Relaxed crystal structures

LiBaPO4 (P63), relaxed in PBE:
{"group": "P6_3", "cell": {"a": 5.174, "c": 8.76}, "sites": [["Ba", "2a", 0, 0, 0.25], ["Li", "2b", "1/3", "2/3", 0.0574], ["P", "2b", "1/3", "2/3", 0.4538], ["O", "2b", "1/3", "2/3", 0.2754], ["O", "6c", 0.3751, 0.3219, 0.0088]]}

BaB2O3F2 (P321), relaxed in PBE:
{"group": "P321", "cell": {"a": 4.539, "c": 5.068}, "sites": [["Ba", "1a", 0, 0, 0], ["B", "2d", "1/3", "2/3", 0.556], ["F", "2d", "1/3", "2/3", 0.8845], ["O", "3f", 0.3847, 0, 0.5]]}

BaB2O3F2 (R32), relaxed in PBE:
{"group": "R32", "cell": {"a": 4.514, "c": 16.669}, "sites": [["Ba", "3a", 0, 0, 0], ["B", "6c", 0, 0, 0.1854], ["F", "6c", 0, 0, 0.2882], ["O", "9e", 0.3924, 0, 0.5]]}

BaMg(CO3)2 (R-3m), relaxed in PBE:
{"group": "R-3m", "cell": {"a": 5.076, "c": 16.934}, "sites": [["Ba", "3a", 0, 0, 0], ["Mg", "3b", 0, 0, 0.5], ["C", "6c", 0, 0, 0.2404], ["O", "18h", 0.1469, 0.8531, 0.2426]]}

BaB2O3F2 (P3), relaxed in PBE:
{"group": "P3", "cell": {"a": 4.483, "c": 5.602}, "sites": [["Ba", "1a", 0, 0, 0], ["B", "1b", "1/3", "2/3", 0.4938], ["F", "1b", "1/3", "2/3", 0.7605], ["B", "1c", "2/3", "1/3", 0.4255], ["F", "1c", "2/3", "1/3", -0.0394], ["O", "3d", 0.3873, 0.002, 0.4188]]}

BaB2O3F2 (Pnc2), relaxed in PBE:
{"group": "Pnc2", "cell": {"a": 4.905, "b": 7.928, "c": 4.584}, "sites": [["Ba", "2a", 0, 0, 0], ["O", "2b", 0.5, 0, 0.3781], ["O", "4c", 0.4667, 0.1981, 0.7907], ["B", "4c", 0.547, 0.1675, 0.491], ["F", "4c", 0.8737, 0.1708, 0.4996]]}
